Relaxed crystal structures

Sr3CaS4 (Cmmm), relaxed in r2SCAN+rVV10:
{"group": "Cmmm", "cell": {"a": 8.396, "b": 11.869, "c": 4.196}, "sites": [["Sr", "2a", 0, 0, 0], ["Sr", "4f", 0.25, 0.25, 0.5], ["Ca", "2b", 0.5, 0, 0], ["S", "4h", 0.2587, 0, 0.5], ["S", "4i", 0, 0.2545, 0]]}

Sr3CaS4 (Cmmm), relaxed in r2SCAN:
{"group": "Cmmm", "cell": {"a": 8.431, "b": 11.92, "c": 4.214}, "sites": [["Sr", "2a", 0, 0, 0], ["Sr", "4f", 0.25, 0.25, 0.5], ["Ca", "2b", 0.5, 0, 0], ["S", "4h", 0.2585, 0, 0.5], ["S", "4i", 0, 0.2545, 0]]}

TiO(SO4) (Pnma), relaxed in r2SCAN+rVV10:
{"group": "Pnma", "cell": {"a": 11.096, "b": 5.237, "c": 6.561}, "sites": [["Ti", "4c", 0.0562, 0.25, 0.157], ["S", "4c", 0.1554, 0.75, 0.4773], ["O", "4a", 0, 0, 0], ["O", "8d", 0.125, 0.518, 0.365], ["O", "4c", 0.0938, 0.75, 0.6767], ["O", "4c", 0.2862, 0.75, 0.5176]]}

Mg5Te4S (I-4m2), relaxed in r2SCAN+rVV10:
{"group": "I-4m2", "cell": {"a": 4.467, "c": 30.93}, "sites": [["Mg", "2a", 0, 0, 0], ["Mg", "4e", 0, 0, 0.2126], ["Mg", "4e", 0, 0, 0.3932], ["Te", "4f", 0, 0.5, 0.0534], ["Te", "4f", 0, 0.5, 0.6599], ["S", "2c", 0, 0.5, 0.25]]}

Mg5Te4S (I-4), relaxed in r2SCAN+rVV10:
{"group": "I-4", "cell": {"a": 9.92, "c": 6.27}, "sites": [["S", "2a", 0, 0, 0], ["Te", "8g", 0.3985, 0.2063, 0.0014], ["Mg", "2c", 0, 0.5, 0.25], ["Mg", "8g", 0.1845, 0.0912, 0.224]]}

SrZrSe3 (Pnma), relaxed in r2SCAN+rVV10:
{"group": "Pnma", "cell": {"a": 8.955, "b": 3.968, "c": 14.495}, "sites": [["Sr", "4c", 0.0619, 0.25, 0.1782], ["Zr", "4c", 0.3293, 0.25, 0.9429], ["Se", "4c", 0.2082, 0.25, 0.7813], ["Se", "4c", 0.3398, 0.25, 0.5139], ["Se", "4c", 0.4815, 0.25, 0.108]]}
